Relaxed structures: I-42d ZnGeP2(100) on Pnma NaMgF3(010)

1 cell of ZnGeP2(100) on 2 of NaMgF3(010), with [010] along [100]; the film is strained by +0.2% and −1.4% in the plane and +0.6% along its normal. The learned potential PET-MAD placed the film on the substrate, for up to three pairs of terminations. DFT then relaxed up to 6 Å on each side of the interface, with the rest of the substrate held and the rest of the film rigid, and the same atoms of each slab alone.

The interface (60 F, 18 Ge, 20 Mg, 20 Na, 36 P and 18 Zn atoms), relaxed in r2SCAN+rVV10:
172
Lattice="0 5.4421 0 -10.5376 0 0 0 0 57.6" pbc="T T F"
F -7.494 2.548 6.993
F -2.225 2.548 6.993
F -5.68 5.267 6.994
F -0.412 5.267 6.994
Na -7.835 0.33 7.169
Na -2.566 0.33 7.169
Na -5.337 3.05 7.165
Na -0.069 3.05 7.165
F -9.514 1.641 8.537
F -4.246 1.641 8.537
F -8.93 4.364 8.539
F -3.661 4.364 8.539
Mg -10.528 0.006 8.893
Mg -5.259 0.006 8.893
Mg -7.915 2.728 8.892
Mg -2.647 2.728 8.892
F -6.871 1.087 9.271
F -1.603 1.087 9.271
F -6.302 3.808 9.273
F -1.033 3.808 9.273
F -10.039 0.169 10.803
F -4.771 0.169 10.803
Na -5.35 2.422 10.821
Na -0.081 2.422 10.821
F -8.403 2.887 10.803
F -3.135 2.887 10.803
Na -7.826 5.144 10.819
Na -2.557 5.144 10.819
F -6.855 1.101 12.326
F -1.586 1.101 12.326
F -6.317 3.822 12.326
F -1.048 3.822 12.326
Mg -5.269 0 12.706
Mg 0 0 12.706
Mg -7.903 2.721 12.706
Mg -2.634 2.721 12.706
F -9.489 1.62 13.087
F -4.22 1.62 13.087
F -8.952 4.341 13.087
F -3.683 4.341 13.087
Na -7.977 0.296 14.595
Na -2.708 0.296 14.595
F -7.394 2.548 14.595
F -2.125 2.548 14.595
Na -10.463 3.017 14.595
Na -5.195 3.017 14.595
F -5.778 5.269 14.595
F -0.509 5.269 14.595
F -9.489 1.62 16.102
F -4.22 1.62 16.102
F -8.952 4.341 16.102
F -3.683 4.341 16.102
Mg -5.269 0 16.483
Mg 0 0 16.483
Mg -7.903 2.721 16.483
Mg -2.634 2.721 16.483
F -6.855 1.101 16.863
F -1.586 1.101 16.863
F -6.317 3.822 16.863
F -1.048 3.822 16.863
F -10.028 0.173 18.371
F -4.76 0.173 18.371
Na -5.343 2.425 18.371
Na -0.074 2.425 18.371
F -8.412 2.894 18.371
F -3.144 2.894 18.371
Na -7.829 5.146 18.371
Na -2.56 5.146 18.371
F -6.855 1.096 19.88
F -1.589 1.097 19.875
F -6.323 3.827 19.883
F -1.045 3.82 19.917
Mg -10.536 0.007 20.276
Mg -7.903 2.721 20.262
Mg -2.633 2.713 20.275
Mg -5.267 5.436 20.272
F -3.677 4.332 20.645
F -9.492 1.629 20.655
F -4.219 1.619 20.669
F -8.954 4.344 20.663
Na -2.745 0.283 22.144
F -7.394 2.525 22.144
Na -7.943 0.283 22.157
F -2.12 2.492 22.188
Na -10.452 2.995 22.218
F -5.74 5.31 22.178
F -0.508 5.359 22.187
Na -5.179 2.964 22.265
F -8.928 4.31 23.637
F -3.688 4.306 23.625
F -4.1 1.538 23.81
F -9.417 1.583 23.772
Mg -7.861 2.762 24.026
Mg -2.606 2.801 24.07
Mg -10.46 5.4 24.057
Mg -5.242 5.384 24.098
F -6.247 3.744 24.332
F -0.951 3.784 24.297
F -6.831 1.102 24.421
F -1.515 1.096 24.651
Zn -6.432 1.495 26.439
Ge -1.25 1.569 26.575
P -2.76 3.081 26.842
P -10.201 0.068 26.943
P -4.924 5.368 26.929
P -7.964 3.044 27.027
Zn -3.869 1.493 28.349
Zn -1.21 4.18 28.343
Ge -6.421 4.289 28.323
Ge -9.031 1.506 28.426
P -2.496 0.152 29.738
P -10.416 2.828 29.735
P -5.157 2.897 29.722
P -7.731 0.141 29.752
Zn -6.434 1.521 31.113
Ge -1.191 1.494 31.105
Zn -9.087 4.224 31.095
Ge -3.821 4.22 31.08
P -2.499 2.863 32.437
P -5.133 0.119 32.464
P -10.405 0.166 32.463
P -7.77 2.862 32.488
Ge -9.088 1.502 33.829
Zn -3.816 1.504 33.83
Ge -6.451 4.223 33.829
Zn -1.184 4.222 33.83
P -7.768 0.142 35.17
P -2.501 0.141 35.221
P -10.402 2.84 35.197
P -5.136 2.887 35.196
Zn -6.453 1.501 36.563
Ge -1.183 1.502 36.562
Zn -9.084 4.225 36.563
Ge -3.819 4.223 36.563
P -5.133 0.119 37.931
P -10.405 0.166 37.93
P -2.499 2.863 37.903
P -7.77 2.862 37.955
Ge -9.088 1.502 39.296
Zn -3.816 1.504 39.297
Ge -6.451 4.223 39.295
Zn -1.184 4.222 39.297
P -7.768 0.142 40.637
P -2.501 0.141 40.688
P -10.402 2.84 40.664
P -5.136 2.887 40.663
Zn -6.453 1.501 42.03
Ge -1.183 1.502 42.029
Zn -9.084 4.225 42.03
Ge -3.819 4.223 42.029
P -5.133 0.119 43.397
P -10.405 0.166 43.396
P -7.77 2.862 43.422
P -2.499 2.863 43.37
Zn -1.231 4.282 44.722
Ge -9.072 1.493 44.767
Zn -3.842 1.528 44.797
Ge -6.426 4.189 44.773
P -10.432 2.907 46.015
P -7.749 0.089 46.101
P -2.498 0.166 46.156
P -5.158 2.875 46.221
Ge -1.176 1.604 47.421
Zn -9.095 4.146 47.493
Zn -6.402 1.335 47.589
Ge -3.823 4.29 47.571
P -9.967 0.63 48.695
P -8.398 2.249 48.778
P -2.261 3.075 48.904
P -5.278 5.302 49.074
Zn -3.81 1.495 49.258
Ge -9.723 1.961 50.62

The strained slab of I-42d ZnGeP2(100) alone (18 Ge, 36 P and 18 Zn atoms), relaxed in r2SCAN+rVV10:
72
Lattice="0 5.4421 0 -10.5376 0 0 0 0 38.4" pbc="T T F"
Ge -0.456 2.063 6.548
Zn -6.463 1.478 7.822
P -4.99 5.288 8.038
P -8 3.063 8.227
P -1.861 2.216 8.346
P -0.313 0.629 8.437
Zn -3.901 1.324 9.548
Zn -1.179 4.133 9.648
Ge -6.448 4.291 9.553
Ge -9.086 1.594 9.702
P -5.119 2.875 10.901
P -2.527 0.085 11.009
P -7.764 0.165 10.968
P -10.367 2.896 11.098
Zn -6.423 1.522 12.334
Ge -1.195 1.486 12.354
Ge -3.843 4.183 12.353
Zn -9.032 4.279 12.404
P -5.135 0.109 13.726
P -10.407 0.156 13.725
P -2.501 2.853 13.699
P -7.771 2.853 13.75
Ge -9.09 1.492 15.091
Zn -3.817 1.494 15.092
Ge -6.453 4.214 15.091
Zn -1.185 4.212 15.092
P -7.77 0.132 16.432
P -2.503 0.132 16.484
P -10.403 2.83 16.459
P -5.138 2.877 16.459
Zn -6.454 1.492 17.826
Ge -1.184 1.493 17.824
Zn -9.086 4.215 17.826
Ge -3.821 4.213 17.825
P -5.135 0.109 19.193
P -10.407 0.156 19.192
P -7.771 2.853 19.217
P -2.501 2.853 19.165
Ge -9.09 1.492 20.558
Zn -3.817 1.494 20.559
Ge -6.453 4.214 20.558
Zn -1.185 4.212 20.559
P -7.77 0.132 21.899
P -10.403 2.83 21.926
P -5.138 2.877 21.925
P -2.503 0.132 21.95
Zn -6.454 1.492 23.292
Ge -1.184 1.493 23.291
Zn -9.086 4.215 23.292
Ge -3.821 4.213 23.292
P -2.501 2.853 24.632
P -5.135 0.109 24.659
P -10.407 0.156 24.659
P -7.771 2.853 24.684
Ge -9.073 1.483 26.03
Ge -6.427 4.179 26.035
Zn -1.233 4.272 25.985
Zn -3.844 1.518 26.06
P -10.433 2.898 27.277
P -7.751 0.079 27.363
P -2.5 0.156 27.418
P -5.16 2.865 27.483
Ge -1.177 1.595 28.683
Zn -9.097 4.136 28.755
Ge -3.824 4.28 28.833
Zn -6.403 1.326 28.851
P -9.969 0.62 29.957
P -8.4 2.239 30.04
P -2.263 3.066 30.166
P -5.279 5.292 30.336
Zn -3.811 1.485 30.52
Ge -9.725 1.951 31.882

The interface (60 F, 18 Ge, 20 Mg, 20 Na, 36 P and 18 Zn atoms), relaxed in r2SCAN+rVV10:
172
Lattice="0 5.4421 0 -10.5376 0 0 0 0 57.6" pbc="T T F"
F -6.788 1.197 6.943
F -1.519 1.197 6.943
F -6.387 3.922 6.932
F -1.118 3.922 6.932
Mg -5.347 0.027 7.4
Mg -0.078 0.027 7.4
Mg -7.824 2.751 7.4
Mg -2.555 2.751 7.4
F -9.385 1.542 7.633
F -4.116 1.542 7.633
F -9.057 4.262 7.631
F -3.788 4.262 7.631
Na -8.012 0.273 9.193
Na -2.743 0.273 9.193
Na -10.425 2.989 9.192
Na -5.156 2.989 9.192
F -7.386 2.574 9.277
F -2.118 2.574 9.277
F -5.786 5.287 9.276
F -0.518 5.287 9.276
F -9.482 1.612 10.758
F -4.213 1.612 10.758
F -8.96 4.332 10.757
F -3.691 4.332 10.757
Mg -7.901 2.719 11.172
Mg -2.633 2.719 11.172
Mg -5.269 5.439 11.172
Mg -0.001 5.439 11.172
F -6.848 1.108 11.558
F -1.58 1.108 11.558
F -6.324 3.83 11.564
F -1.055 3.83 11.564
F -10.028 0.173 13.068
F -4.76 0.173 13.068
Na -5.343 2.425 13.068
Na -0.074 2.425 13.068
F -8.412 2.894 13.068
F -3.144 2.894 13.068
Na -7.829 5.146 13.068
Na -2.56 5.146 13.068
F -6.855 1.101 14.575
F -1.586 1.101 14.575
F -6.317 3.822 14.575
F -1.048 3.822 14.575
Mg -5.269 0 14.956
Mg 0 0 14.956
Mg -7.903 2.721 14.956
Mg -2.634 2.721 14.956
F -9.489 1.62 15.336
F -4.22 1.62 15.336
F -8.952 4.341 15.336
F -3.683 4.341 15.336
Na -7.977 0.296 16.844
Na -2.708 0.296 16.844
F -7.394 2.548 16.844
F -2.125 2.548 16.844
Na -10.463 3.017 16.844
Na -5.195 3.017 16.844
F -5.778 5.269 16.844
F -0.509 5.269 16.844
F -9.489 1.62 18.351
F -4.22 1.62 18.351
F -8.952 4.341 18.351
F -3.683 4.341 18.351
Mg -5.269 0 18.732
Mg 0 0 18.732
Mg -7.903 2.721 18.732
Mg -2.634 2.721 18.732
F -6.855 1.101 19.113
F -1.586 1.101 19.113
F -6.317 3.822 19.113
F -1.048 3.822 19.113
F -10.038 0.157 20.632
F -4.761 0.164 20.63
Na -5.338 2.433 20.645
Na -0.087 2.434 20.647
F -8.42 2.903 20.632
F -3.118 2.891 20.645
Na -7.836 5.136 20.601
Na -2.569 5.134 20.607
F -6.884 1.082 22.091
F -1.616 1.06 22.116
F -6.335 3.832 22.158
F -1.051 3.834 22.221
Mg -5.301 0.013 22.523
Mg -0.011 0.022 22.528
Mg -7.911 2.713 22.543
Mg -2.635 2.704 22.57
F -9.535 1.643 22.872
F -4.257 1.627 22.898
F -8.986 4.338 22.933
F -3.726 4.316 22.919
Na -8.046 0.326 24.349
Na -2.814 0.327 24.291
Na -10.514 3.064 24.35
F -7.411 2.447 24.377
F -2.068 2.393 24.39
Na -5.304 3.072 24.358
F -5.72 5.336 24.469
F -0.342 5.386 24.564
Zn -6.004 0.594 26.447
Ge -0.8 0.468 26.591
P -2.438 4.555 26.895
P -9.862 2.068 27.014
P -4.641 2.266 27.02
P -7.636 4.591 27.13
Zn -3.516 0.688 28.415
Ge -6.12 3.323 28.432
Zn -0.851 3.414 28.406
Ge -8.678 0.671 28.532
P -2.177 2.046 29.807
P -4.832 4.738 29.791
P -10.097 4.795 29.814
P -7.425 2.056 29.867
Zn -6.107 0.661 31.196
Ge -0.873 0.696 31.18
Zn -8.78 3.418 31.192
Ge -3.505 3.415 31.159
P -10.086 2.024 32.548
P -4.814 2.071 32.549
P -2.18 4.769 32.522
P -7.451 4.769 32.573
Ge -8.769 0.688 33.914
Zn -3.497 0.686 33.915
Ge -6.133 3.408 33.914
Zn -0.865 3.409 33.915
P -7.449 2.048 35.255
P -2.182 2.048 35.307
P -4.817 4.745 35.282
P -10.083 4.792 35.282
Zn -6.134 0.688 36.648
Ge -0.864 0.687 36.647
Zn -8.765 3.407 36.649
Ge -3.5 3.409 36.648
P -10.086 2.024 38.015
P -4.814 2.071 38.016
P -7.451 4.769 38.04
P -2.18 4.769 37.988
Ge -8.769 0.688 39.381
Zn -3.497 0.686 39.382
Ge -6.133 3.408 39.38
Zn -0.865 3.409 39.382
P -7.449 2.048 40.722
P -4.817 4.745 40.748
P -10.083 4.792 40.749
P -2.182 2.048 40.773
Zn -6.134 0.688 42.115
Ge -0.864 0.687 42.114
Zn -8.765 3.407 42.115
Ge -3.5 3.409 42.115
P -10.086 2.024 43.482
P -4.814 2.071 43.482
P -7.451 4.769 43.507
P -2.18 4.769 43.455
Zn -0.912 3.35 44.808
Ge -8.753 0.696 44.853
Zn -3.524 0.661 44.883
Ge -6.107 3.442 44.858
P -10.113 4.724 46.1
P -2.179 2.024 46.241
P -7.43 2.1 46.186
P -4.84 4.757 46.306
Ge -0.857 0.585 47.506
Zn -8.776 3.486 47.578
Zn -6.083 0.854 47.674
Ge -3.504 3.342 47.656
P -9.649 1.56 48.78
P -8.079 5.383 48.863
P -1.942 4.556 48.989
P -4.959 2.33 49.159
Zn -3.491 0.695 49.343
Ge -9.404 0.229 50.705

The interface (60 F, 18 Ge, 20 Mg, 20 Na, 36 P and 18 Zn atoms), relaxed in r2SCAN+rVV10:
172
Lattice="0 5.4421 0 -10.5376 0 0 0 0 57.6" pbc="T T F"
F -7.494 2.548 6.602
F -2.225 2.548 6.602
F -5.68 5.267 6.603
F -0.412 5.267 6.603
Na -7.835 0.33 6.778
Na -2.566 0.33 6.778
Na -5.337 3.05 6.774
Na -0.069 3.05 6.774
F -9.514 1.641 8.147
F -4.246 1.641 8.147
F -8.93 4.364 8.148
F -3.661 4.364 8.148
Mg -10.528 0.006 8.502
Mg -5.259 0.006 8.502
Mg -7.915 2.728 8.501
Mg -2.647 2.728 8.501
F -6.871 1.087 8.88
F -1.603 1.087 8.88
F -6.302 3.808 8.882
F -1.033 3.808 8.882
F -10.039 0.169 10.412
F -4.771 0.169 10.412
Na -5.35 2.422 10.43
Na -0.081 2.422 10.43
F -8.403 2.887 10.412
F -3.135 2.887 10.412
Na -7.826 5.144 10.428
Na -2.557 5.144 10.428
F -6.855 1.101 11.935
F -1.586 1.101 11.935
F -6.317 3.822 11.935
F -1.048 3.822 11.935
Mg -5.269 0 12.316
Mg 0 0 12.316
Mg -7.903 2.721 12.316
Mg -2.634 2.721 12.316
F -9.489 1.62 12.696
F -4.22 1.62 12.696
F -8.952 4.341 12.696
F -3.683 4.341 12.696
Na -7.977 0.296 14.204
Na -2.708 0.296 14.204
F -7.394 2.548 14.204
F -2.125 2.548 14.204
Na -10.463 3.017 14.204
Na -5.195 3.017 14.204
F -5.778 5.269 14.204
F -0.509 5.269 14.204
F -9.489 1.62 15.711
F -4.22 1.62 15.711
F -8.952 4.341 15.711
F -3.683 4.341 15.711
Mg -5.269 0 16.092
Mg 0 0 16.092
Mg -7.903 2.721 16.092
Mg -2.634 2.721 16.092
F -6.855 1.101 16.473
F -1.586 1.101 16.473
F -6.317 3.822 16.473
F -1.048 3.822 16.473
F -10.028 0.173 17.98
F -4.76 0.173 17.98
Na -5.343 2.425 17.98
Na -0.074 2.425 17.98
F -8.412 2.894 17.98
F -3.144 2.894 17.98
Na -7.829 5.146 17.98
Na -2.56 5.146 17.98
F -6.842 1.112 19.459
F -1.597 1.096 19.495
F -6.331 3.828 19.526
F -1.045 3.818 19.496
Mg -5.263 0.006 19.864
Mg -7.92 2.702 19.87
Mg -2.623 2.722 19.888
Mg -0.014 5.437 19.89
F -9.524 1.617 20.256
F -4.201 1.631 20.289
F -8.97 4.337 20.322
F -3.677 4.335 20.277
Na -2.813 0.289 21.817
F -7.488 2.5 21.756
F -2.075 2.544 21.813
Na -10.386 2.99 21.822
F -0.593 5.272 21.806
F -5.693 5.398 21.757
Na -7.954 0.2 21.941
Na -5.225 2.96 21.869
F -9.457 1.527 23.427
F -9.107 4.25 23.415
F -3.718 4.289 23.419
F -4.099 1.567 23.481
Mg -5.305 0.02 23.663
Mg -0.135 0.022 23.676
Mg -7.883 2.71 23.656
Mg -2.529 2.758 23.686
F -6.319 3.818 23.723
F -6.864 1.097 24.025
F -1.523 1.217 24.301
F -1.125 3.928 24.282
P -7.481 3.295 26.408
P -5.852 4.88 26.466
Ge -6.718 1.445 27.747
Ge -4.14 3.784 27.781
Zn -2.332 2.014 27.937
Zn -9.099 3.931 27.925
P -3.051 0.059 28.994
P -0.362 2.876 28.976
P -8.253 0.277 29.064
P -5.549 2.732 29.281
Ge -9.61 1.526 30.428
Zn -6.949 4.224 30.41
Ge -1.621 4.298 30.373
Zn -4.21 1.396 30.561
P -5.624 0.099 31.849
P -0.336 0.149 31.778
P -8.271 2.852 31.801
P -2.906 2.917 31.792
Ge -6.928 1.493 33.172
Zn -1.655 1.491 33.173
Zn -9.561 4.215 33.173
Ge -4.291 4.214 33.171
P -2.976 0.108 34.539
P -8.241 0.155 34.54
P -5.608 2.853 34.512
P -0.341 2.854 34.564
Ge -9.56 1.493 35.905
Zn -4.292 1.494 35.906
Zn -6.924 4.212 35.906
Ge -1.659 4.214 35.905
P -0.339 0.132 37.246
P -5.609 0.133 37.298
P -8.245 2.829 37.272
P -2.972 2.876 37.273
Ge -6.928 1.493 38.639
Zn -1.655 1.491 38.639
Zn -9.561 4.215 38.639
Ge -4.291 4.214 38.638
P -2.976 0.108 40.006
P -8.241 0.155 40.007
P -5.608 2.853 39.979
P -0.341 2.854 40.031
Ge -9.56 1.493 41.371
Zn -4.292 1.494 41.373
Zn -6.924 4.212 41.373
Ge -1.659 4.214 41.372
P -0.339 0.132 42.713
P -8.245 2.829 42.739
P -2.972 2.876 42.74
P -5.609 0.133 42.764
Ge -6.928 1.493 44.105
Zn -1.655 1.491 44.106
Zn -9.561 4.215 44.106
Ge -4.291 4.214 44.105
P -5.629 2.889 45.424
P -8.274 0.142 45.472
P -2.909 0.074 45.479
P -0.336 2.836 45.498
Zn -4.24 1.57 46.716
Ge -9.602 1.465 46.854
Ge -1.623 4.135 46.9
Zn -6.98 4.189 46.866
P -5.58 0.243 47.997
P -8.268 2.711 48.246
P -0.347 0.099 48.296
P -3.077 2.942 48.263
Zn -2.365 0.959 49.24
Zn -9.064 4.507 49.428
Ge -4.165 4.656 49.51
Ge -6.708 1.545 49.559
P -5.862 3.576 50.889
P -7.452 5.162 50.974

The strained slab of I-42d ZnGeP2(100) alone (18 Ge, 36 P and 18 Zn atoms), relaxed in r2SCAN+rVV10:
72
Lattice="0 5.4421 0 -10.5376 0 0 0 0 38.4" pbc="T T F"
P -7.463 3.278 6.873
P -5.88 4.88 6.963
Ge -6.733 1.448 8.289
Ge -4.168 3.797 8.332
Zn -9.059 3.91 8.441
Zn -2.369 2.043 8.595
P -0.354 2.892 9.533
P -3.075 0.057 9.568
P -8.261 0.27 9.608
P -5.575 2.744 9.828
Ge -1.626 4.305 10.937
Ge -9.616 1.52 10.978
Zn -6.968 4.231 10.969
Zn -4.235 1.413 11.119
P -0.343 0.156 12.34
P -5.637 0.102 12.408
P -8.282 2.849 12.357
P -2.915 2.919 12.351
Ge -6.938 1.496 13.732
Zn -1.665 1.494 13.732
Zn -9.571 4.218 13.732
Ge -4.301 4.216 13.731
P -2.986 0.111 15.099
P -8.251 0.158 15.1
P -5.618 2.856 15.072
P -0.351 2.856 15.124
Ge -9.57 1.495 16.465
Zn -4.302 1.497 16.466
Zn -6.934 4.215 16.466
Ge -1.669 4.217 16.465
P -0.349 0.135 17.806
P -8.255 2.832 17.832
P -2.982 2.879 17.833
P -5.619 0.135 17.857
Ge -6.938 1.496 19.199
Zn -1.665 1.494 19.199
Zn -9.571 4.218 19.199
Ge -4.301 4.216 19.198
P -5.618 2.856 20.539
P -2.986 0.111 20.566
P -8.251 0.158 20.566
P -0.351 2.856 20.591
Ge -9.57 1.495 21.931
Zn -4.302 1.497 21.933
Zn -6.934 4.215 21.933
Ge -1.669 4.217 21.932
P -5.619 0.135 23.324
P -0.349 0.135 23.272
P -8.255 2.832 23.299
P -2.982 2.879 23.3
Ge -6.938 1.496 24.665
Zn -1.665 1.494 24.666
Zn -9.571 4.218 24.666
Ge -4.301 4.216 24.665
P -8.284 0.145 26.032
P -2.919 0.077 26.039
P -5.639 2.892 25.984
P -0.346 2.839 26.058
Zn -4.25 1.573 27.276
Ge -9.612 1.468 27.413
Zn -6.99 4.192 27.426
Ge -1.633 4.137 27.459
P -5.59 0.246 28.557
P -8.278 2.713 28.806
P -3.087 2.945 28.822
P -0.357 0.102 28.856
Zn -2.375 0.962 29.8
Zn -9.074 4.51 29.988
Ge -6.718 1.547 30.119
Ge -4.175 4.659 30.07
P -5.872 3.579 31.449
P -7.462 5.164 31.534
